Relaxed structures from a DFT study of the aqueous cleavage of the Si-O bond of Si(OSiH3)2(OCH3)-OSiH3 (a cluster model of SiO2) by water (helped by H3PO4); 3 further explicit waters

They can include metastable forms and fragments. Learned potentials proposed many of the starting structures.

The reactants' complex (1 C, 23 H, 12 O, 1 P and 4 Si atoms, singlet), relaxed in B3LYP-D4 in a continuum of water:
41
pbc="F F F"
C 0.499 1.638 -1.481
O 0.832 0.86 -0.318
Si 0.89 1.427 1.217
O -0.555 2.088 1.59
Si -1.156 3.543 2.142
O 1.2 0.152 2.141
Si 0.796 -0.992 3.26
O 2.012 2.572 1.37
Si 3.515 3.101 1.802
O 0.463 -4.862 -2.873
O -0.378 -3.874 -0.662
P -0.578 -2.328 -0.674
O -1.289 -2.055 0.686
O 0.892 -1.752 -0.602
O -1.322 -1.797 -1.86
O -0.532 -2.776 -4.293
O -2.553 0.134 0.938
O -2.931 0.396 -1.735
H 0.411 0.948 -2.328
H -0.46 2.156 -1.33
H 1.291 2.374 -1.682
H -0.557 3.853 3.46
H -0.828 4.61 1.17
H -2.619 3.375 2.26
H 1.578 -0.725 4.489
H 1.145 -2.324 2.725
H -0.651 -0.909 3.561
H 4.139 2.121 2.721
H 3.364 4.41 2.476
H 4.34 3.249 0.582
H 0.157 -4.16 -3.508
H 1.43 -4.871 -2.938
H -0.007 -4.287 -1.529
H -1.789 -1.152 0.793
H 0.927 -0.753 -0.537
H -0.886 -2.359 -3.47
H -1.312 -2.997 -4.824
H -2.764 0.353 -0.007
H -1.935 0.833 1.227
H -2.452 1.158 -2.094
H -2.326 -0.374 -1.866

The products' complex (1 C, 23 H, 12 O, 1 P and 4 Si atoms, singlet), relaxed in B3LYP-D4 in a continuum of water:
41
pbc="F F F"
C 1.964 1.804 -1.544
O 1.113 1.22 -0.54
Si 1.649 0.427 0.801
O 2.657 1.392 1.609
Si 4.128 1.709 2.285
O 2.372 -0.953 0.374
Si 3.538 -1.895 -0.31
O -1 -2.006 0.896
Si -0.422 -2.996 -0.309
O -3.507 -1.183 0.639
O -3.515 1.08 -2.354
P -2.399 1.647 -1.42
O -2.986 1.472 0.042
O -1.217 0.614 -1.569
O -2.033 3.045 -1.74
O 0.343 0.117 1.715
O -1.452 2.174 1.971
O -4.077 -1.418 -2.033
H 1.323 2.359 -2.241
H 2.506 1.017 -2.091
H 2.683 2.493 -1.078
H 3.93 2.033 3.716
H 4.732 2.864 1.582
H 5 0.519 2.148
H 3.021 -2.456 -1.579
H 4.743 -1.076 -0.574
H 3.865 -2.991 0.63
H 0.748 -3.714 0.244
H -1.477 -3.96 -0.708
H -0.004 -2.211 -1.494
H -4.142 -1.352 1.351
H -1.901 2.157 2.831
H -1.956 -1.718 0.84
H -3.433 -0.204 0.555
H -0.345 0.867 -1.141
H -3.733 0.084 -2.256
H -0.195 -0.689 1.464
H -0.799 1.435 1.994
H -2.386 1.792 0.813
H -3.418 -1.989 -2.458
H -3.918 -1.51 -1.063

An intermediate (1 C, 23 H, 12 O, 1 P and 4 Si atoms, singlet), relaxed in B3LYP-D4 in a continuum of water:
41
pbc="F F F"
C 0.982 -0.622 2.532
O 0.712 0.089 1.315
Si -0.686 -0.071 0.411
O -0.498 -0.249 -1.242
Si -1.204 -1.326 -2.3
O -2.152 0.304 1.049
Si -3.032 1.638 1.463
O -0.868 -1.765 0.674
Si -2.008 -2.653 1.463
O -0.431 1.826 0.064
O 2.952 0.538 0.053
P 3.035 0.194 -1.489
O 1.771 0.854 -2.178
O 2.901 -1.358 -1.64
O 4.276 0.719 -2.089
O 1.504 -2.893 -0.139
O 1.788 3.089 0.777
O -0.958 2.769 -2.359
H 1.194 -1.681 2.334
H 1.86 -0.153 2.996
H 0.129 -0.542 3.221
H -0.5 -2.626 -2.287
H -2.628 -1.513 -1.942
H -1.09 -0.712 -3.641
H -4.272 1.138 2.1
H -2.294 2.484 2.429
H -3.387 2.434 0.265
H -1.544 -4.062 1.441
H -2.159 -2.22 2.874
H -3.325 -2.571 0.787
H 0.409 2.289 0.358
H -0.647 2.157 -0.856
H 2.085 0.333 0.531
H 0.89 0.504 -1.875
H 2.301 -1.901 -1.009
H 2.013 -3.093 0.662
H 0.638 -2.543 0.184
H 1.928 3.878 0.231
H 2.476 2.458 0.493
H -1.831 2.492 -2.679
H -0.33 2.366 -2.98

An intermediate (1 C, 23 H, 12 O, 1 P and 4 Si atoms, singlet), relaxed in B3LYP-D4 in a continuum of water:
41
pbc="F F F"
C 1.236 -0.663 2.282
O 0.572 0.164 1.318
Si -0.798 -0.125 0.429
O -2.181 -0.594 1.183
Si -3.694 -0.011 1.498
O -0.643 -0.278 -1.22
Si -1.384 -1.226 -2.367
O -0.387 -2.06 0.499
Si -1.309 -3.249 1.255
O -1.187 1.562 0.285
O 2.451 1.692 0.18
P 2.877 1.037 -1.232
O 1.525 1.144 -2.132
O 3.197 -0.416 -1.031
O 3.881 1.943 -1.851
O 1.505 4.29 0.14
O -0.142 3.111 -1.407
O 1.786 -2.611 -0.639
H 1.831 -1.442 1.788
H 1.902 -0.013 2.864
H 0.51 -1.13 2.961
H -3.618 1.172 2.387
H -4.372 0.358 0.233
H -4.439 -1.098 2.171
H -1.466 -0.423 -3.606
H -0.585 -2.448 -2.614
H -2.737 -1.595 -1.894
H -0.531 -4.498 1.081
H -1.463 -2.948 2.692
H -2.621 -3.38 0.591
H 0.498 2.507 -1.877
H -1.161 2.055 1.119
H 1.745 1.175 0.659
H 0.816 0.508 -1.867
H 2.106 4.921 -0.286
H 2.023 3.458 0.246
H 0.511 -2.323 0.033
H 0.468 3.706 -0.824
H -0.623 2.471 -0.729
H 1.614 -2.983 -1.518
H 2.29 -1.76 -0.801

An intermediate (1 C, 23 H, 12 O, 1 P and 4 Si atoms, singlet), relaxed in B3LYP-D4 in a continuum of water:
41
pbc="F F F"
C 0.674 1.902 -1.878
O 0.112 0.629 -1.554
Si 0.853 -0.559 -0.608
O 2.106 0.474 -0.042
Si 2.932 1.263 1.102
O 1.958 -1.586 -1.341
Si 3.596 -1.554 -1.479
O -0.43 -1.723 -1.167
Si -0.148 -3.016 -2.16
O -2.787 -1.327 -0.453
O -1.509 2.945 3.649
P -1.57 1.822 2.539
O -1.745 2.614 1.196
O -0.146 1.177 2.562
O -2.678 0.879 2.839
O 0.285 -0.767 0.981
O -2.386 1.222 -0.897
O -2.456 -1.674 2.05
H 0.004 2.383 -2.605
H 1.67 1.791 -2.33
H 0.755 2.542 -0.988
H 2.4 2.635 1.314
H 4.352 1.388 0.678
H 2.906 0.549 2.407
H 3.973 -2.763 -2.254
H 4.069 -0.355 -2.211
H 4.264 -1.615 -0.155
H 0.678 -4.074 -1.533
H -1.494 -3.598 -2.418
H 0.429 -2.631 -3.47
H -2.751 -1.493 0.562
H -2.846 1.704 -1.601
H -1.803 -1.531 -0.788
H -2.862 -0.335 -0.586
H 0.023 0.388 1.923
H -0.823 3.626 3.532
H -0.453 -1.387 1.102
H -1.479 0.983 -1.25
H -2.028 2.079 0.38
H -2.563 -0.763 2.434
H -3.081 -2.246 2.52

An intermediate (1 C, 23 H, 12 O, 1 P and 4 Si atoms, singlet), relaxed in B3LYP-D4 in a continuum of water:
41
pbc="F F F"
C 2.6 -0.193 -1.463
O 1.212 0.188 -1.468
Si -0.034 -0.533 -0.291
O -1.042 0.697 -0.739
Si -2.433 0.796 -1.646
O 0.973 -0.242 0.979
Si 1.584 -1.07 2.284
O 0.043 -1.976 -1.026
Si 0.108 -2.908 -2.377
O 1.089 2.607 -2.131
O 1.466 2.417 1.834
P 0.379 3.522 1.383
O 0.746 4.064 0.027
O -0.991 2.668 1.242
O 0.211 4.469 2.518
O -2.059 0.484 2.669
O -1.341 -3.679 1.566
O -1.38 -1.194 0.796
H 3.031 0.06 -2.439
H 2.665 -1.276 -1.301
H 3.134 0.333 -0.659
H -2.314 1.983 -2.52
H -2.564 -0.437 -2.456
H -3.594 0.944 -0.74
H 2.947 -0.553 2.528
H 0.729 -0.837 3.469
H 1.624 -2.516 1.966
H 1.116 -3.969 -2.158
H -1.223 -3.518 -2.605
H 0.486 -2.085 -3.55
H 0.332 2.778 -2.712
H -1.701 -0.593 1.547
H 1.429 1.583 1.32
H 0.935 3.166 -1.311
H -1.006 2.086 0.45
H -1.71 1.342 2.343
H -3.015 0.616 2.761
H -1.751 -4.262 0.906
H -0.426 -3.994 1.642
H 1.11 1.194 -1.73
H -1.364 -2.161 1.091

An intermediate (1 C, 23 H, 12 O, 1 P and 4 Si atoms, singlet), relaxed in B3LYP-D4 in a continuum of water:
41
pbc="F F F"
C -0.049 2.488 1.489
O -0.148 1.492 0.458
Si -0.558 -0.357 0.757
O -0.176 -0.511 -0.865
Si -0.735 -1.59 -2.007
O -2.089 0.043 1.185
Si -3.455 0.903 0.878
O -0.778 -2.055 0.99
Si -2.03 -2.933 1.605
O 0.704 -0.26 1.854
O 3.045 0.542 0.954
P 3.416 0.022 -0.486
O 2.24 0.462 -1.459
O 3.437 -1.542 -0.457
O 4.696 0.587 -0.952
O 1.562 2.803 -2.849
O -0.901 2.529 -1.746
O 1.724 -3.129 0.626
H -0.829 2.33 2.247
H 0.941 2.424 1.956
H -0.181 3.473 1.026
H -2.188 -1.799 -1.82
H -0.469 -0.966 -3.322
H -0.015 -2.878 -1.91
H -4.11 0.374 -0.342
H -4.357 0.746 2.042
H -3.136 2.337 0.68
H -1.613 -4.356 1.577
H -2.326 -2.541 3.006
H -3.257 -2.772 0.789
H -0.04 2.722 -2.203
H 0.847 -1.07 2.366
H 2.16 0.253 1.334
H 1.324 0.13 -1.242
H 1.962 2.049 -2.366
H 2.035 3.586 -2.529
H 0.791 -2.827 0.744
H -1.329 3.389 -1.615
H -0.477 1.897 -0.424
H 1.67 -3.905 0.048
H 2.69 -2.087 -0.019
